Relaxed structures: Fm-3m Cu(111) on R-3m Sb(0001)

3 cells of Cu(111) on 1 of Sb(0001), with [11-2] along [1-210]; the film is strained by −1.0% and −1.0% in the plane and +0.6% along its normal. The learned potential PET-MAD placed the film on the substrate, for up to three pairs of terminations. DFT then relaxed up to 6 Å on each side of the interface, with the rest of the substrate held and the rest of the film rigid, and the same atoms of each slab alone.

The interface (Cu18Sb8), relaxed in r2SCAN+rVV10:
26
Lattice="4.3296 0 0 -2.1648 3.7496 0 0 0 38.4" pbc="T T F"
Sb 0.001 0.005 6.569
Sb 2.168 1.255 8.071
Sb 0.005 2.503 10.39
Sb 0 0 11.88
Sb 2.165 1.25 14.142
Sb -0.025 2.511 15.685
Sb 0.005 0.001 17.8
Sb 2.143 1.266 19.388
Cu 2.866 0.014 21.628
Cu 0.69 1.282 21.63
Cu -1.457 2.53 21.633
Cu 4.307 0.024 23.672
Cu 2.144 1.275 23.716
Cu -0.022 2.524 23.679
Cu 1.421 0.023 25.747
Cu -0.736 1.275 25.746
Cu 1.421 2.531 25.747
Cu 2.87 0.032 27.811
Cu 0.705 1.282 27.811
Cu -1.46 2.531 27.811
Cu 4.31 0.025 29.855
Cu 2.145 1.275 29.855
Cu -0.02 2.525 29.855
Cu 1.424 0.025 31.898
Cu 3.589 1.275 31.898
Cu 1.424 2.525 31.898

The strained slab of Fm-3m Cu(111) alone (Cu18), relaxed in r2SCAN+rVV10:
18
Lattice="4.3296 0 0 -2.1648 3.7496 0 0 0 24" pbc="T T F"
Cu 2.858 0.002 6.862
Cu 0.693 1.252 6.862
Cu 2.858 2.502 6.862
Cu 4.307 0.013 8.908
Cu 2.142 1.262 8.908
Cu -0.023 2.512 8.908
Cu 1.423 0.015 10.963
Cu 3.587 1.265 10.963
Cu 1.422 2.515 10.963
Cu 2.872 0.023 13.021
Cu 0.707 1.273 13.021
Cu 2.872 2.523 13.021
Cu 4.312 0.016 15.066
Cu 2.147 1.266 15.066
Cu -0.018 2.516 15.066
Cu 1.426 0.017 17.108
Cu 3.591 1.266 17.108
Cu 1.426 2.516 17.108
